Relaxed structures: Fm-3m Ir(111) on Imm2 SrSi6N8(010)

6 cells of Ir(111) on 1 of SrSi6N8(010), with [1-21] along [001]; the film is strained by +2.4% and −3.3% in the plane and +0.3% along its normal. The learned potential PET-MAD placed the film on the substrate, for up to three pairs of terminations. DFT then relaxed up to 6 Å on each side of the interface, with the rest of the substrate held and the rest of the film rigid, and the same atoms of each slab alone.

The interface (Ir36N32Si24Sr4), relaxed in r2SCAN+rVV10:
96
Lattice="4.8067 0 0 0 7.8632 0 0 0 44.8" pbc="T T F"
N 2.942 1.517 7.232
N 2.941 6.347 7.23
N 0.566 0.003 7.315
Si 2.269 0.001 7.7
Si 4.491 1.415 7.733
Si 4.492 6.452 7.729
Sr 2.422 3.936 8.868
N 0.28 2.337 8.964
N 0.281 5.532 8.961
Si 2.309 0 10.109
Si 4.748 1.608 10.474
Si 4.749 6.256 10.473
N 0.639 0 10.645
N 3.047 1.431 10.787
N 3.048 6.43 10.787
N 0.65 2.502 11.768
N 0.65 5.361 11.767
N 3.057 3.931 11.89
Si 2.355 2.335 12.108
Si 2.356 5.527 12.108
Si 4.715 3.932 12.414
Sr 0 0 13.592
N 2.671 1.637 13.592
N 2.671 6.226 13.592
Si 4.715 3.932 14.769
Si 2.349 2.332 15.079
Si 2.349 5.532 15.079
N 3.054 3.932 15.293
N 0.646 2.5 15.421
N 0.646 5.363 15.421
N 3.05 1.431 16.397
N 3.05 6.432 16.397
N 0.65 0 16.524
Si 4.753 1.6 16.739
Si 4.753 6.263 16.739
Si 2.312 0 17.048
N 0.268 2.294 18.226
Sr 2.403 3.932 18.226
N 0.268 5.569 18.226
Si 2.312 0 19.403
Si 4.755 1.591 19.71
Si 4.755 6.272 19.71
N 0.652 0 19.918
N 3.051 1.431 20.051
N 3.051 6.432 20.052
N 0.654 2.497 21.019
N 0.654 5.366 21.02
N 3.04 3.931 21.141
Si 2.353 2.319 21.375
Si 2.353 5.543 21.375
Si 4.709 3.931 21.621
N 2.699 1.612 22.861
N 2.698 6.248 22.862
Sr 4.773 7.862 23.024
Si 4.711 3.929 23.924
Si 2.321 2.261 24.36
Si 2.321 5.598 24.361
N 0.618 2.495 24.54
N 3.04 3.929 24.503
N 0.618 5.363 24.541
Ir 2.914 1.286 26.48
Ir 2.914 6.571 26.482
Ir 0.509 2.577 26.603
Ir 2.962 3.928 26.626
Ir 0.509 5.279 26.603
Ir 0.513 7.86 26.658
Ir 4.504 1.31 28.801
Ir 2.104 2.609 28.759
Ir 4.509 3.928 28.773
Ir 2.104 5.247 28.76
Ir 4.505 6.546 28.801
Ir 2.094 7.86 28.812
Ir 1.268 1.311 31.021
Ir 3.668 2.615 30.999
Ir 1.273 3.928 30.992
Ir 3.668 5.24 30.999
Ir 1.268 6.545 31.021
Ir 3.66 7.859 31.015
Ir 2.849 1.307 33.228
Ir 0.446 2.618 33.228
Ir 2.849 3.928 33.228
Ir 0.446 5.239 33.228
Ir 2.849 6.549 33.228
Ir 0.446 7.86 33.228
Ir 4.428 1.306 35.429
Ir 2.025 2.617 35.429
Ir 4.428 3.927 35.429
Ir 2.025 5.238 35.429
Ir 4.428 6.548 35.429
Ir 2.025 7.859 35.429
Ir 1.193 1.303 37.597
Ir 3.596 2.614 37.597
Ir 1.193 3.924 37.597
Ir 3.596 5.235 37.597
Ir 1.193 6.545 37.597
Ir 3.596 7.856 37.597

The strained slab of Fm-3m Ir(111) alone (Ir36), relaxed in r2SCAN+rVV10:
36
Lattice="4.8067 0 0 0 7.8632 0 0 0 24" pbc="T T F"
Ir 2.958 1.304 6.515
Ir 0.554 2.615 6.515
Ir 2.958 3.925 6.515
Ir 0.554 5.236 6.515
Ir 2.958 6.547 6.515
Ir 0.554 7.857 6.515
Ir 4.504 1.304 8.686
Ir 2.101 2.615 8.686
Ir 4.504 3.925 8.686
Ir 2.101 5.236 8.686
Ir 4.504 6.546 8.686
Ir 2.101 7.857 8.686
Ir 1.271 1.305 10.898
Ir 3.674 2.615 10.898
Ir 1.271 3.926 10.898
Ir 3.674 5.236 10.898
Ir 1.271 6.547 10.898
Ir 3.674 7.857 10.898
Ir 2.871 1.306 13.119
Ir 0.468 2.617 13.119
Ir 2.871 3.927 13.119
Ir 0.468 5.238 13.119
Ir 2.871 6.548 13.119
Ir 0.468 7.859 13.119
Ir 4.45 1.305 15.32
Ir 2.047 2.616 15.32
Ir 4.45 3.926 15.32
Ir 2.047 5.237 15.32
Ir 4.45 6.547 15.32
Ir 2.047 7.858 15.32
Ir 1.215 1.302 17.488
Ir 3.619 2.613 17.488
Ir 1.215 3.923 17.488
Ir 3.619 5.234 17.488
Ir 1.215 6.544 17.488
Ir 3.619 7.855 17.488
